Relaxed crystal structures

K2ZnP2O7 (P42/mnm), relaxed in r2SCAN+rVV10:
{"group": "P4_2/mnm", "cell": {"a": 7.82, "c": 11.216}, "sites": [["Zn", "4d", 0, 0.5, 0.25], ["P", "8j", 0.1375, 0.1375, 0.2153], ["O", "4e", 0, 0, 0.1638], ["O", "8j", 0.1362, 0.1362, 0.3485], ["O", "16k", 0.0792, 0.305, 0.1565], ["K", "4f", 0.352, 0.352, 0], ["K", "4g", 0.1854, 0.8146, 0]]}

KC5F3 (P-3), relaxed in r2SCAN+rVV10:
{"group": "P-3", "cell": {"a": 4.399, "c": 33.548}, "sites": [["C", "2c", 0, 0, 0.023], ["C", "2d", "1/3", "2/3", 0.0229], ["C", "2d", "1/3", "2/3", 0.9771], ["C", "6g", 0.3333, 0, 0.0382], ["C", "6g", 0.3333, 0, 0.0843], ["C", "6g", 0.6667, 0, 0.0993], ["F", "6g", 0.6674, 0.0011, 0.1398], ["K", "2d", "1/3", "2/3", 0.2179], ["F", "2d", "1/3", "2/3", 0.7816], ["F", "2d", "1/3", "2/3", 0.2959], ["K", "2d", "1/3", "2/3", 0.7041], ["K", "2d", "1/3", "2/3", 0.374], ["F", "2d", "1/3", "2/3", 0.6265], ["F", "6g", 0.3338, 0.0012, 0.452], ["C", "6g", 0.3333, 0, 0.4927]]}

K7Si3C32F21 (P3), relaxed in r2SCAN+rVV10:
{"group": "P3", "cell": {"a": 9.842, "c": 9.624}, "sites": [["K", "1a", 0, 0, 0.03], ["K", "3d", 0.658, 0.0868, 0.1535], ["K", "3d", 0.5728, 0.9144, 0.81], ["Si", "3d", 0.3406, -0.0008, -0.0184], ["F", "3d", 0.3621, 0.0547, 0.1525], ["F", "3d", 0.3136, 0.9444, 0.8113], ["F", "3d", 0.5272, 0.1359, 0.9467], ["F", "3d", 0.4005, 0.871, 0.0206], ["F", "3d", 0.2828, 0.1317, 0.9451], ["F", "3d", 0.1529, 0.8583, 0.0164], ["F", "1c", "2/3", "1/3", 0.2643], ["F", "1b", "1/3", "2/3", 0.7185], ["F", "1a", 0, 0, 0.2955], ["C", "1a", 0, 0, 0.4503], ["C", "3d", 0.2507, 0.0012, 0.4876], ["C", "3d", 0.4997, -0.0003, 0.4903], ["C", "3d", 0.7504, 0.0011, 0.4876], ["C", "3d", 0.2494, 0.4985, 0.4816], ["C", "3d", 0.4993, 0.2494, 0.4964], ["C", "1c", "2/3", "1/3", 0.4909], ["C", "3d", 0.916, 0.3329, 0.4937], ["C", "3d", 0.167, 0.334, 0.4835], ["C", "3d", 0.4171, 0.3331, 0.4938], ["C", "3d", 0.9144, 0.8294, 0.4831], ["C", "3d", 0.1653, 0.5827, 0.4831]]}

K7Si3C32F21 (P1), relaxed in r2SCAN+rVV10:
{"group": "P1", "cell": {"a": 9.817, "b": 9.817, "c": 10.19, "alpha": 87.07, "beta": 79.55, "gamma": 60.02}, "sites": [["K", "1a", 0, 0, 0], ["K", "1a", 0.0435, 0.318, 0.8478], ["K", "1a", 0.1491, 0.9132, 0.6147], ["K", "1a", 0.4016, 0.3582, 0.6366], ["K", "1a", 0.4531, 0.2888, 0.0009], ["K", "1a", 0.4989, 0.6321, 0.7235], ["K", "1a", 0.754, 0.941, 0.8206], ["Si", "1a", 0.1107, 0.6186, 0.9128], ["Si", "1a", 0.4107, 0.0145, 0.7159], ["Si", "1a", 0.8042, 0.2507, 0.6726], ["C", "1a", 0.0037, 0.7296, 0.3196], ["C", "1a", 0.0045, 0.4801, 0.3101], ["C", "1a", 0.0046, 0.9795, 0.3097], ["C", "1a", 0.0141, 0.227, 0.2703], ["C", "1a", 0.1703, 0.6467, 0.3148], ["C", "1a", 0.1724, 0.396, 0.3103], ["C", "1a", 0.1737, 0.895, 0.3046], ["C", "1a", 0.1787, 0.1432, 0.3002], ["C", "1a", 0.2545, 0.479, 0.3133], ["C", "1a", 0.2552, 0.7303, 0.3089], ["C", "1a", 0.257, 0.228, 0.3086], ["C", "1a", 0.258, 0.9793, 0.3039], ["C", "1a", 0.4221, 0.1454, 0.3146], ["C", "1a", 0.4228, 0.3949, 0.3116], ["C", "1a", 0.4233, 0.6462, 0.3089], ["C", "1a", 0.4235, 0.8957, 0.3095], ["C", "1a", 0.505, 0.2292, 0.3154], ["C", "1a", 0.5062, 0.7293, 0.309], ["C", "1a", 0.5054, 0.9792, 0.3137], ["C", "1a", 0.5082, 0.4783, 0.3063], ["C", "1a", 0.6709, 0.8963, 0.3177], ["C", "1a", 0.6717, 0.1454, 0.3156], ["C", "1a", 0.6723, 0.6465, 0.3106], ["C", "1a", 0.6737, 0.3956, 0.3021], ["C", "1a", 0.7538, 0.9797, 0.3194], ["C", "1a", 0.7544, 0.7297, 0.316], ["C", "1a", 0.7568, 0.2277, 0.3067], ["C", "1a", 0.7574, 0.4798, 0.3037], ["C", "1a", 0.9199, 0.8963, 0.3189], ["C", "1a", 0.9204, 0.6466, 0.3175], ["C", "1a", 0.9219, 0.1435, 0.3023], ["C", "1a", 0.9223, 0.3996, 0.3004], ["F", "1a", 0.0461, 0.217, 0.1186], ["F", "1a", 0.078, 0.7822, 0.8243], ["F", "1a", 0.1063, 0.5331, 0.7745], ["F", "1a", 0.1251, 0.7042, 0.0453], ["F", "1a", 0.1456, 0.4549, 0.9993], ["F", "1a", 0.2568, 0.9954, 0.8087], ["F", "1a", 0.2759, 0.1679, 0.6398], ["F", "1a", 0.3131, 0.5386, 0.8613], ["F", "1a", 0.3392, 0.6272, 0.5523], ["F", "1a", 0.3855, 0.1442, 0.8367], ["F", "1a", 0.4311, 0.8881, 0.5971], ["F", "1a", 0.5407, 0.8625, 0.7951], ["F", "1a", 0.5601, 0.0355, 0.6266], ["F", "1a", 0.6411, 0.2689, 0.7814], ["F", "1a", 0.6808, 0.3639, 0.5687], ["F", "1a", 0.7131, 0.0798, 0.0436], ["F", "1a", 0.7834, 0.4127, 0.7465], ["F", "1a", 0.8313, 0.0829, 0.6053], ["F", "1a", 0.9137, 0.6946, 0.963], ["F", "1a", 0.9226, 0.1398, 0.785], ["F", "1a", 0.9661, 0.2297, 0.5644]]}

K7Si3C32F21 (P1), relaxed in r2SCAN+rVV10:
{"group": "P1", "cell": {"a": 9.816, "b": 9.819, "c": 10.005, "alpha": 87.33, "beta": 86.53, "gamma": 60.03}, "sites": [["K", "1a", 0, 0, 0], ["K", "1a", 0.007, 0.3338, 0.8494], ["K", "1a", 0.0774, 0.943, 0.615], ["K", "1a", 0.3352, 0.3867, 0.6384], ["K", "1a", 0.45, 0.2915, 0.001], ["K", "1a", 0.4451, 0.6551, 0.7259], ["K", "1a", 0.7186, 0.9548, 0.8212], ["Si", "1a", 0.0882, 0.6249, 0.9165], ["Si", "1a", 0.3564, 0.038, 0.7177], ["Si", "1a", 0.7431, 0.2779, 0.6735], ["C", "1a", -0.0756, 0.7745, 0.317], ["C", "1a", -0.0739, 0.5244, 0.3091], ["C", "1a", -0.0743, 1.0242, 0.3101], ["C", "1a", -0.0727, 0.2755, 0.2713], ["C", "1a", 0.1745, 0.5248, 0.317], ["C", "1a", 0.1745, 0.7749, 0.3144], ["C", "1a", 0.1744, 0.2759, 0.3104], ["C", "1a", 0.1747, 1.024, 0.3078], ["C", "1a", 0.4247, 0.2745, 0.3162], ["C", "1a", 0.425, 0.7744, 0.3114], ["C", "1a", 0.4237, 1.0251, 0.3126], ["C", "1a", 0.4247, 0.5247, 0.3117], ["C", "1a", 0.6752, 1.025, 0.3146], ["C", "1a", 0.6753, 0.7735, 0.3118], ["C", "1a", 0.6745, 0.2758, 0.3055], ["C", "1a", 0.6742, 0.5245, 0.3043], ["C", "1a", 0.0103, 0.1045, 0.3034], ["C", "1a", 0.0106, 0.3604, 0.3031], ["C", "1a", 0.0083, 0.6081, 0.3161], ["C", "1a", 0.0085, 0.8574, 0.3157], ["C", "1a", 0.2588, 0.1081, 0.309], ["C", "1a", 0.2577, 0.3586, 0.3163], ["C", "1a", 0.258, 0.6078, 0.3167], ["C", "1a", 0.258, 0.8574, 0.3116], ["C", "1a", 0.5079, 0.1084, 0.3152], ["C", "1a", 0.5077, 0.3586, 0.3118], ["C", "1a", 0.5078, 0.608, 0.3097], ["C", "1a", 0.5077, 0.8573, 0.3116], ["C", "1a", 0.7577, 0.1081, 0.3087], ["C", "1a", 0.7546, 0.3602, 0.2984], ["C", "1a", 0.7582, 0.6084, 0.3068], ["C", "1a", 0.7589, 0.8576, 0.3152], ["F", "1a", -0.0601, 0.2756, 0.119], ["F", "1a", 0.0393, 0.7962, 0.8282], ["F", "1a", 0.0649, 0.5489, 0.7769], ["F", "1a", 0.1196, 0.702, 0.0505], ["F", "1a", 0.1397, 0.4535, 1.0029], ["F", "1a", 0.2176, 1.0123, 0.8113], ["F", "1a", 0.2097, 0.1981, 0.6425], ["F", "1a", 0.2822, 0.5524, 0.867], ["F", "1a", 0.2561, 0.6613, 0.5611], ["F", "1a", 0.3534, 0.1565, 0.8395], ["F", "1a", 0.3548, 0.9224, 0.598], ["F", "1a", 0.4993, 0.8788, 0.7961], ["F", "1a", 0.492, 0.0645, 0.6279], ["F", "1a", 0.5982, 0.2843, 0.7811], ["F", "1a", 0.6026, 0.4003, 0.5701], ["F", "1a", 0.7188, 0.0761, 0.0443], ["F", "1a", 0.7323, 0.4333, 0.7508], ["F", "1a", 0.7602, 0.116, 0.603], ["F", "1a", 0.8991, 0.6934, 0.9643], ["F", "1a", 0.8797, 0.1566, 0.7858], ["F", "1a", 0.8875, 0.2678, 0.5672]]}

K7Si3C32F21 (P1), relaxed in r2SCAN+rVV10:
{"group": "P1", "cell": {"a": 9.822, "b": 9.82, "c": 10.787, "alpha": 71.29, "beta": 71.96, "gamma": 59.97}, "sites": [["K", "1a", 0, 0, 0], ["K", "1a", -0.0037, 0.3639, 0.8029], ["K", "1a", 0.0376, 1.0706, 0.6075], ["K", "1a", 0.4739, 0.3728, 0.6193], ["K", "1a", 0.2954, 0.2501, -0.0109], ["K", "1a", 0.3691, 0.6919, 0.8286], ["K", "1a", 0.727, 0.9653, 0.719], ["Si", "1a", 0.1075, 0.6725, 0.6942], ["Si", "1a", 0.3507, 0.0599, 0.6791], ["Si", "1a", 0.6497, 0.2885, 0.9027], ["C", "1a", 1.0252, 0.738, 0.2981], ["C", "1a", 1.0293, 0.4853, 0.298], ["C", "1a", 1.0285, -0.0143, 0.3007], ["C", "1a", 1.0297, 0.2347, 0.2994], ["C", "1a", 0.2833, 0.4837, 0.2896], ["C", "1a", 0.2824, 0.7393, 0.2923], ["C", "1a", 0.2794, 0.2345, 0.3009], ["C", "1a", 0.2789, -0.0158, 0.303], ["C", "1a", 0.5291, 0.2346, 0.3], ["C", "1a", 0.5282, 0.7349, 0.3031], ["C", "1a", 0.5276, -0.0159, 0.3058], ["C", "1a", 0.531, 0.4867, 0.2929], ["C", "1a", 0.7762, -0.0165, 0.3086], ["C", "1a", 0.7768, 0.7339, 0.3074], ["C", "1a", 0.778, 0.234, 0.3018], ["C", "1a", 0.7783, 0.4859, 0.2998], ["C", "1a", -0.0538, 0.1501, 0.3005], ["C", "1a", -0.0538, 0.4022, 0.2994], ["C", "1a", -0.0558, 0.6524, 0.3021], ["C", "1a", -0.0563, 0.9005, 0.305], ["C", "1a", 0.1951, 0.1513, 0.3022], ["C", "1a", 0.1976, 0.402, 0.296], ["C", "1a", 0.2026, 0.6618, 0.2631], ["C", "1a", 0.1967, 0.9018, 0.2991], ["C", "1a", 0.4454, 0.1513, 0.302], ["C", "1a", 0.4466, 0.4024, 0.2936], ["C", "1a", 0.4461, 0.654, 0.2959], ["C", "1a", 0.4447, 0.9008, 0.3045], ["C", "1a", 0.6944, 0.1511, 0.3037], ["C", "1a", 0.6951, 0.4032, 0.2967], ["C", "1a", 0.6946, 0.6507, 0.3041], ["C", "1a", 0.6935, 0.9, 0.3087], ["F", "1a", 0.0646, 0.1977, 0.0343], ["F", "1a", 0.0622, 0.8059, 0.7897], ["F", "1a", 0.1527, 0.5413, 0.6015], ["F", "1a", 0.2277, 0.7048, 0.1115], ["F", "1a", 0.2051, 0.5188, -0.1872], ["F", "1a", 0.1983, 0.0231, 0.7903], ["F", "1a", 0.2122, 0.2143, 0.5899], ["F", "1a", 0.4636, 0.3905, 0.9867], ["F", "1a", 0.2804, 0.6869, 0.6187], ["F", "1a", 0.3236, 0.1884, 0.7683], ["F", "1a", 0.3722, 0.9333, 0.5927], ["F", "1a", 0.481, 0.9053, 0.7754], ["F", "1a", 0.5005, 0.0969, 0.5735], ["F", "1a", 0.5756, 0.2003, 0.845], ["F", "1a", 0.6117, 0.4383, 0.7662], ["F", "1a", 0.6891, 0.131, 0.0333], ["F", "1a", 0.7231, 0.3732, 0.9597], ["F", "1a", 1.0115, -0.171, 0.5783], ["F", "1a", 0.9346, 0.6607, 0.7726], ["F", "1a", 0.8364, 0.1856, 0.8158], ["F", "1a", 0.7676, 0.1992, 0.5426]]}
